Relaxed structures from a DFT study of HCl adsorbed on Ir(111) precovered with 6.8 Cl per nm²

They can include metastable forms and reference structures, such as a clean host or a free molecule. Learned potentials proposed many of the starting structures, and made any amorphous part.

A slab (Cl8HIr96), relaxed in rev-vdW-DF2 with the first 64 atoms held:
105
Lattice="10.9144 0 0 -5.4572 9.4522 0 0 0 30" pbc="T T F"
Ir 1.364 0.788 6
Ir 4.093 0.788 6
Ir 6.822 0.788 6
Ir 9.55 0.788 6
Ir 0 3.151 6
Ir 2.729 3.151 6
Ir 5.457 3.151 6
Ir 8.186 3.151 6
Ir -1.364 5.514 6
Ir 1.364 5.514 6
Ir 4.093 5.514 6
Ir 6.822 5.514 6
Ir -2.729 7.877 6
Ir 0 7.877 6
Ir 2.729 7.877 6
Ir 5.457 7.877 6
Ir 0 0 8.228
Ir 2.729 0 8.228
Ir 5.457 0 8.228
Ir 8.186 0 8.228
Ir -1.364 2.363 8.228
Ir 1.364 2.363 8.228
Ir 4.093 2.363 8.228
Ir 6.822 2.363 8.228
Ir -2.729 4.726 8.228
Ir 0 4.726 8.228
Ir 2.729 4.726 8.228
Ir 5.457 4.726 8.228
Ir -4.093 7.089 8.228
Ir -1.364 7.089 8.228
Ir 1.364 7.089 8.228
Ir 4.093 7.089 8.228
Ir 0 1.575 10.456
Ir 2.729 1.575 10.456
Ir 5.457 1.575 10.456
Ir 8.186 1.575 10.456
Ir -1.364 3.938 10.456
Ir 1.364 3.938 10.456
Ir 4.093 3.938 10.456
Ir 6.822 3.938 10.456
Ir -2.729 6.301 10.456
Ir 0 6.301 10.456
Ir 2.729 6.301 10.456
Ir 5.457 6.301 10.456
Ir -4.093 8.665 10.456
Ir -1.364 8.665 10.456
Ir 1.364 8.665 10.456
Ir 4.093 8.665 10.456
Ir 1.364 0.788 12.684
Ir 4.093 0.788 12.684
Ir 6.822 0.788 12.684
Ir 9.55 0.788 12.684
Ir 0 3.151 12.684
Ir 2.729 3.151 12.684
Ir 5.457 3.151 12.684
Ir 8.186 3.151 12.684
Ir -1.364 5.514 12.684
Ir 1.364 5.514 12.684
Ir 4.093 5.514 12.684
Ir 6.822 5.514 12.684
Ir -2.729 7.877 12.684
Ir 0 7.877 12.684
Ir 2.729 7.877 12.684
Ir 5.457 7.877 12.684
Ir 0.003 0.013 14.898
Ir 1.352 2.353 14.905
Ir 4.112 2.353 14.906
Ir 6.819 2.378 14.9
Ir 0.021 4.713 14.907
Ir 2.731 4.734 14.899
Ir 8.176 4.717 14.9
Ir -4.07 7.077 14.902
Ir -1.363 7.101 14.898
Ir 4.094 7.087 14.894
Ir -0.015 9.449 14.897
Ir 2.733 9.451 14.87
Ir 2.715 0.008 14.963
Ir 9.536 2.371 14.955
Ir 5.443 4.734 14.961
Ir 1.347 7.099 14.955
Ir -2.732 6.306 17.039
Ir 4.069 8.677 17.015
Ir 2.725 1.554 17.081
Ir 5.442 1.583 17.051
Ir 8.204 1.58 17.073
Ir -1.362 3.916 17.078
Ir 1.353 3.948 17.062
Ir 4.107 3.956 17.083
Ir 0.027 6.311 17.087
Ir 2.731 6.32 17.141
Ir 5.462 6.307 17.09
Ir 1.373 8.643 17.078
Ir -4.095 8.658 17.086
Ir -0.012 1.563 17.156
Ir 6.812 3.944 17.161
Ir -1.373 8.67 17.159
Cl 6.879 0.749 18.979
Cl 2.759 3.126 18.997
Cl -1.315 5.48 18.989
Cl 5.923 7.49 19.201
Cl -0.195 1.555 19.474
Cl 6.656 3.982 19.483
Cl -1.519 8.774 19.479
Cl 2.745 6.465 19.695
H 3.989 6.95 19.779

A slab (Cl8HIr96), relaxed in rev-vdW-DF2 with the first 64 atoms held:
105
Lattice="10.9144 0 0 -5.4572 9.4522 0 0 0 30" pbc="T T F"
Ir 1.364 0.788 6
Ir 4.093 0.788 6
Ir 6.822 0.788 6
Ir 9.55 0.788 6
Ir 0 3.151 6
Ir 2.729 3.151 6
Ir 5.457 3.151 6
Ir 8.186 3.151 6
Ir -1.364 5.514 6
Ir 1.364 5.514 6
Ir 4.093 5.514 6
Ir 6.822 5.514 6
Ir -2.729 7.877 6
Ir 0 7.877 6
Ir 2.729 7.877 6
Ir 5.457 7.877 6
Ir 0 0 8.228
Ir 2.729 0 8.228
Ir 5.457 0 8.228
Ir 8.186 0 8.228
Ir -1.364 2.363 8.228
Ir 1.364 2.363 8.228
Ir 4.093 2.363 8.228
Ir 6.822 2.363 8.228
Ir -2.729 4.726 8.228
Ir 0 4.726 8.228
Ir 2.729 4.726 8.228
Ir 5.457 4.726 8.228
Ir -4.093 7.089 8.228
Ir -1.364 7.089 8.228
Ir 1.364 7.089 8.228
Ir 4.093 7.089 8.228
Ir 0 1.575 10.456
Ir 2.729 1.575 10.456
Ir 5.457 1.575 10.456
Ir 8.186 1.575 10.456
Ir -1.364 3.938 10.456
Ir 1.364 3.938 10.456
Ir 4.093 3.938 10.456
Ir 6.822 3.938 10.456
Ir -2.729 6.301 10.456
Ir 0 6.301 10.456
Ir 2.729 6.301 10.456
Ir 5.457 6.301 10.456
Ir -4.093 8.665 10.456
Ir -1.364 8.665 10.456
Ir 1.364 8.665 10.456
Ir 4.093 8.665 10.456
Ir 1.364 0.788 12.684
Ir 4.093 0.788 12.684
Ir 6.822 0.788 12.684
Ir 9.55 0.788 12.684
Ir 0 3.151 12.684
Ir 2.729 3.151 12.684
Ir 5.457 3.151 12.684
Ir 8.186 3.151 12.684
Ir -1.364 5.514 12.684
Ir 1.364 5.514 12.684
Ir 4.093 5.514 12.684
Ir 6.822 5.514 12.684
Ir -2.729 7.877 12.684
Ir 0 7.877 12.684
Ir 2.729 7.877 12.684
Ir 5.457 7.877 12.684
Ir 5.461 0.004 14.928
Ir 6.838 2.345 14.899
Ir -1.351 2.386 14.901
Ir 4.087 2.361 14.886
Ir 0.029 4.726 14.905
Ir 5.449 4.745 14.904
Ir 8.175 4.711 14.897
Ir -4.07 7.073 14.896
Ir -1.343 7.106 14.905
Ir 4.089 7.098 14.931
Ir -2.746 9.441 14.907
Ir 2.722 9.432 14.893
Ir 5.458 9.445 14.876
Ir 1.369 2.344 14.956
Ir 2.738 4.716 14.963
Ir 1.363 7.081 14.975
Ir 5.488 1.567 17.037
Ir -2.718 6.289 17.039
Ir 4.067 8.654 17.044
Ir 2.722 1.541 17.104
Ir 0.017 1.572 17.077
Ir 8.184 1.591 17.054
Ir -1.36 3.914 17.069
Ir 1.38 3.9 17.148
Ir 4.097 3.945 17.078
Ir 6.846 3.941 17.073
Ir 0.024 6.311 17.092
Ir 5.487 6.296 17.091
Ir -4.102 8.629 17.066
Ir -1.386 8.665 17.098
Ir 2.746 6.294 17.168
Ir 1.351 8.669 17.162
Cl 9.571 0.868 19.004
Cl 5.507 3.252 19.031
Cl -1.385 5.538 19.014
Cl 3.407 0.423 19.155
Cl 6.145 7.455 19.153
Cl 1.172 8.889 19.468
Cl 1.325 3.624 19.559
Cl 2.996 6.22 19.59
H 2.195 4.974 19.76

A slab (Cl8HIr96), relaxed in rev-vdW-DF2 with the first 64 atoms held:
105
Lattice="10.9144 0 0 -5.4572 9.4522 0 0 0 30" pbc="T T F"
Ir 1.364 0.788 6
Ir 4.093 0.788 6
Ir 6.822 0.788 6
Ir 9.55 0.788 6
Ir 0 3.151 6
Ir 2.729 3.151 6
Ir 5.457 3.151 6
Ir 8.186 3.151 6
Ir -1.364 5.514 6
Ir 1.364 5.514 6
Ir 4.093 5.514 6
Ir 6.822 5.514 6
Ir -2.729 7.877 6
Ir 0 7.877 6
Ir 2.729 7.877 6
Ir 5.457 7.877 6
Ir 0 0 8.228
Ir 2.729 0 8.228
Ir 5.457 0 8.228
Ir 8.186 0 8.228
Ir -1.364 2.363 8.228
Ir 1.364 2.363 8.228
Ir 4.093 2.363 8.228
Ir 6.822 2.363 8.228
Ir -2.729 4.726 8.228
Ir 0 4.726 8.228
Ir 2.729 4.726 8.228
Ir 5.457 4.726 8.228
Ir -4.093 7.089 8.228
Ir -1.364 7.089 8.228
Ir 1.364 7.089 8.228
Ir 4.093 7.089 8.228
Ir 0 1.575 10.456
Ir 2.729 1.575 10.456
Ir 5.457 1.575 10.456
Ir 8.186 1.575 10.456
Ir -1.364 3.938 10.456
Ir 1.364 3.938 10.456
Ir 4.093 3.938 10.456
Ir 6.822 3.938 10.456
Ir -2.729 6.301 10.456
Ir 0 6.301 10.456
Ir 2.729 6.301 10.456
Ir 5.457 6.301 10.456
Ir -4.093 8.665 10.456
Ir -1.364 8.665 10.456
Ir 1.364 8.665 10.456
Ir 4.093 8.665 10.456
Ir 1.364 0.788 12.684
Ir 4.093 0.788 12.684
Ir 6.822 0.788 12.684
Ir 9.55 0.788 12.684
Ir 0 3.151 12.684
Ir 2.729 3.151 12.684
Ir 5.457 3.151 12.684
Ir 8.186 3.151 12.684
Ir -1.364 5.514 12.684
Ir 1.364 5.514 12.684
Ir 4.093 5.514 12.684
Ir 6.822 5.514 12.684
Ir -2.729 7.877 12.684
Ir 0 7.877 12.684
Ir 2.729 7.877 12.684
Ir 5.457 7.877 12.684
Ir 0.008 0.017 14.908
Ir 5.464 0.017 14.908
Ir 1.375 2.349 14.895
Ir 4.089 2.348 14.895
Ir 6.835 2.353 14.9
Ir 9.543 2.352 14.9
Ir 0.004 4.741 14.908
Ir 2.732 4.696 14.948
Ir 5.467 4.741 14.908
Ir -4.077 7.08 14.899
Ir -1.374 7.078 14.899
Ir 1.37 7.083 14.885
Ir 4.094 7.083 14.886
Ir 8.191 4.707 14.955
Ir -2.723 9.434 14.961
Ir 2.734 9.433 14.956
Ir 0.011 1.549 17.059
Ir 5.464 1.548 17.061
Ir 8.198 1.546 17.149
Ir -1.373 3.937 17.075
Ir 1.394 3.942 17.085
Ir 4.081 3.944 17.08
Ir 6.849 3.937 17.078
Ir -2.717 6.277 17.145
Ir 0.019 6.274 17.066
Ir 2.74 6.275 17.1
Ir 5.457 6.273 17.067
Ir -4.066 8.664 17.08
Ir -1.371 8.662 17.077
Ir 1.397 8.652 17.081
Ir 4.082 8.654 17.081
Ir 2.742 1.553 17.152
Cl -0.004 3.194 18.99
Cl 5.478 3.191 18.99
Cl 0.017 7.901 18.996
Cl 5.459 7.909 18.997
Cl 8.195 1.326 19.47
Cl 2.738 1.405 19.487
Cl -2.722 6.058 19.465
H 2.755 4.72 19.842
Cl 2.74 6.022 19.919

A slab (Cl8HIr96), relaxed in rev-vdW-DF2 with the first 64 atoms held:
105
Lattice="10.9144 0 0 -5.4572 9.4522 0 0 0 30" pbc="T T F"
Ir 1.364 0.788 6
Ir 4.093 0.788 6
Ir 6.822 0.788 6
Ir 9.55 0.788 6
Ir 0 3.151 6
Ir 2.729 3.151 6
Ir 5.457 3.151 6
Ir 8.186 3.151 6
Ir -1.364 5.514 6
Ir 1.364 5.514 6
Ir 4.093 5.514 6
Ir 6.822 5.514 6
Ir -2.729 7.877 6
Ir 0 7.877 6
Ir 2.729 7.877 6
Ir 5.457 7.877 6
Ir 0 0 8.228
Ir 2.729 0 8.228
Ir 5.457 0 8.228
Ir 8.186 0 8.228
Ir -1.364 2.363 8.228
Ir 1.364 2.363 8.228
Ir 4.093 2.363 8.228
Ir 6.822 2.363 8.228
Ir -2.729 4.726 8.228
Ir 0 4.726 8.228
Ir 2.729 4.726 8.228
Ir 5.457 4.726 8.228
Ir -4.093 7.089 8.228
Ir -1.364 7.089 8.228
Ir 1.364 7.089 8.228
Ir 4.093 7.089 8.228
Ir 0 1.575 10.456
Ir 2.729 1.575 10.456
Ir 5.457 1.575 10.456
Ir 8.186 1.575 10.456
Ir -1.364 3.938 10.456
Ir 1.364 3.938 10.456
Ir 4.093 3.938 10.456
Ir 6.822 3.938 10.456
Ir -2.729 6.301 10.456
Ir 0 6.301 10.456
Ir 2.729 6.301 10.456
Ir 5.457 6.301 10.456
Ir -4.093 8.665 10.456
Ir -1.364 8.665 10.456
Ir 1.364 8.665 10.456
Ir 4.093 8.665 10.456
Ir 1.364 0.788 12.684
Ir 4.093 0.788 12.684
Ir 6.822 0.788 12.684
Ir 9.55 0.788 12.684
Ir 0 3.151 12.684
Ir 2.729 3.151 12.684
Ir 5.457 3.151 12.684
Ir 8.186 3.151 12.684
Ir -1.364 5.514 12.684
Ir 1.364 5.514 12.684
Ir 4.093 5.514 12.684
Ir 6.822 5.514 12.684
Ir -2.729 7.877 12.684
Ir 0 7.877 12.684
Ir 2.729 7.877 12.684
Ir 5.457 7.877 12.684
Ir 0.011 0.02 14.91
Ir 4.12 2.349 14.909
Ir 1.369 2.369 14.898
Ir 6.822 2.382 14.898
Ir 9.522 2.359 14.908
Ir 0.003 4.719 14.885
Ir 2.739 4.718 14.887
Ir -4.08 7.081 14.894
Ir -1.348 7.074 14.912
Ir 1.367 7.113 14.903
Ir 4.082 7.071 14.913
Ir -0.015 9.442 14.905
Ir 2.751 9.442 14.899
Ir 2.717 0.004 14.951
Ir -2.723 4.735 14.975
Ir 5.459 4.736 14.974
Ir 1.373 3.931 17.004
Ir -0.005 1.576 17.106
Ir 2.748 1.566 17.116
Ir 5.455 1.566 17.054
Ir 8.195 1.574 17.053
Ir -1.362 3.918 17.107
Ir 4.11 3.921 17.109
Ir -2.685 6.297 17.113
Ir 0.03 6.298 17.065
Ir 2.747 6.307 17.095
Ir 5.453 6.28 17.097
Ir -1.356 8.649 17.116
Ir -4.096 8.705 17.067
Ir 1.372 8.652 17.064
Ir 4.084 8.67 17.064
Ir 6.828 3.957 17.173
Cl 6.834 0.711 19.013
Cl 5.401 7.908 19.008
Cl -0.53 2.802 19.15
Cl 3.275 2.795 19.145
Cl 1.385 5.917 19.088
Cl -2.048 7.533 19.171
Cl 6.896 4.046 19.517
H 5.194 4.963 20.585
Cl 4.241 5.493 21.319

A slab (Cl8HIr96), relaxed in rev-vdW-DF2 with the first 64 atoms held:
105
Lattice="10.9144 0 0 -5.4572 9.4522 0 0 0 30" pbc="T T F"
Ir 1.364 0.788 6
Ir 4.093 0.788 6
Ir 6.822 0.788 6
Ir 9.55 0.788 6
Ir 0 3.151 6
Ir 2.729 3.151 6
Ir 5.457 3.151 6
Ir 8.186 3.151 6
Ir -1.364 5.514 6
Ir 1.364 5.514 6
Ir 4.093 5.514 6
Ir 6.822 5.514 6
Ir -2.729 7.877 6
Ir 0 7.877 6
Ir 2.729 7.877 6
Ir 5.457 7.877 6
Ir 0 0 8.228
Ir 2.729 0 8.228
Ir 5.457 0 8.228
Ir 8.186 0 8.228
Ir -1.364 2.363 8.228
Ir 1.364 2.363 8.228
Ir 4.093 2.363 8.228
Ir 6.822 2.363 8.228
Ir -2.729 4.726 8.228
Ir 0 4.726 8.228
Ir 2.729 4.726 8.228
Ir 5.457 4.726 8.228
Ir -4.093 7.089 8.228
Ir -1.364 7.089 8.228
Ir 1.364 7.089 8.228
Ir 4.093 7.089 8.228
Ir 0 1.575 10.456
Ir 2.729 1.575 10.456
Ir 5.457 1.575 10.456
Ir 8.186 1.575 10.456
Ir -1.364 3.938 10.456
Ir 1.364 3.938 10.456
Ir 4.093 3.938 10.456
Ir 6.822 3.938 10.456
Ir -2.729 6.301 10.456
Ir 0 6.301 10.456
Ir 2.729 6.301 10.456
Ir 5.457 6.301 10.456
Ir -4.093 8.665 10.456
Ir -1.364 8.665 10.456
Ir 1.364 8.665 10.456
Ir 4.093 8.665 10.456
Ir 1.364 0.788 12.684
Ir 4.093 0.788 12.684
Ir 6.822 0.788 12.684
Ir 9.55 0.788 12.684
Ir 0 3.151 12.684
Ir 2.729 3.151 12.684
Ir 5.457 3.151 12.684
Ir 8.186 3.151 12.684
Ir -1.364 5.514 12.684
Ir 1.364 5.514 12.684
Ir 4.093 5.514 12.684
Ir 6.822 5.514 12.684
Ir -2.729 7.877 12.684
Ir 0 7.877 12.684
Ir 2.729 7.877 12.684
Ir 5.457 7.877 12.684
Ir 8.196 0.019 14.911
Ir 10.902 0.006 14.949
Ir -1.361 2.368 14.893
Ir 1.392 2.351 14.908
Ir 4.094 2.384 14.898
Ir 6.793 2.359 14.908
Ir -2.726 4.72 14.886
Ir 0.009 4.719 14.889
Ir -4.077 7.075 14.913
Ir -1.362 7.114 14.903
Ir 1.353 7.071 14.913
Ir 4.104 7.08 14.894
Ir -2.743 9.443 14.903
Ir 0.022 9.443 14.899
Ir 2.73 4.738 14.973
Ir 5.464 4.736 14.977
Ir -1.358 3.932 17.002
Ir 0.018 1.568 17.114
Ir 2.725 1.569 17.052
Ir 5.466 1.575 17.056
Ir 8.182 1.572 17.104
Ir 1.379 3.923 17.104
Ir 6.823 3.92 17.111
Ir -2.697 6.299 17.071
Ir 0.011 6.306 17.098
Ir 2.721 6.282 17.097
Ir 5.501 6.298 17.115
Ir -4.085 8.654 17.111
Ir -1.358 8.655 17.061
Ir 1.355 8.669 17.066
Ir 4.09 8.705 17.062
Ir 4.099 3.958 17.172
Cl 4.107 0.721 19.011
Cl 2.62 7.872 19.03
Cl 0.532 2.825 19.144
Cl 7.7 2.803 19.136
Cl -1.331 5.997 19.115
Cl 6.109 7.575 19.155
Cl 4.042 4.063 19.514
H 5.786 4.722 20.748
Cl 6.725 5.077 21.595
